Crystal record: Au2InSb2 (P63/mmc)

Au2InSb2 was derived from Au2InBi2 (P63/mmc; itself a constructed crystal) by replacing Bi by Sb.

We optimised the atoms and lattice with plane-wave r2SCAN in VASP, keeping the symmetry. For comparison we relaxed it with PBEsol (VASP) and the machine-learned potential PET-OMAD-S.

Computing times, on virtual CPUs of a shared Intel Xeon server
Method | k-points | One run
r2SCAN (VASP) | 8×8×3 | not given
r2SCAN (GPAW) | 8×8×3 | 8.6 min on 8 CPUs
PBEsol (VASP) | 8×8×3 | not given
rSCAN (VASP) | 8×8×3 | not given
MVS (VASP) | 8×8×3 | not given
PET-OMAD-S | n/a | under 1 s on 1 CPU
One run is the wall time to compute the 10-atom cell from scratch, at fixed geometry with those k-points, plus any analysis of its bands, orbitals and charges, which differs between methods.

The density of states is a broadened average over interpolated bands, and can be 20% or more from the value at the Fermi level itself.

The crystal is hexagonal (P63/mmc). Its primitive cell in POSCAR format:
Au2InSb2
1.0
4.6606 0 0
-2.3303 4.0362 0
0 0 13.0357
In Au Sb
2 4 4
Direct
0 0 0.25
0 0 0.75
0.3333 0.6667 0.1429
0.6667 0.3333 0.8571
0.6667 0.3333 0.6429
0.3333 0.6667 0.3571
0.3333 0.6667 0.5793
0.6667 0.3333 0.4207
0.6667 0.3333 0.0793
0.3333 0.6667 0.9207

Property | Method and value
Formation energy (eV/atom) | r2SCAN gives −0.043, PBEsol gives −0.072, PET-OMAD-S gives −0.063
Volume per atom (Å³) | r2SCAN gives 24.52, PBEsol gives 23.97, PET-OMAD-S gives 24.01
Density of states at E_F (states/eV per atom) | r2SCAN gives 0.35, PBEsol gives 0.36

It has no band gap in r2SCAN. With 10×10×4 k-points in place of 8×8×3, r2SCAN gives a density of states at E_F of 0.41 states/eV per atom.

At 0 K, PET-OMAD-S finds almost no stiffness against one strain.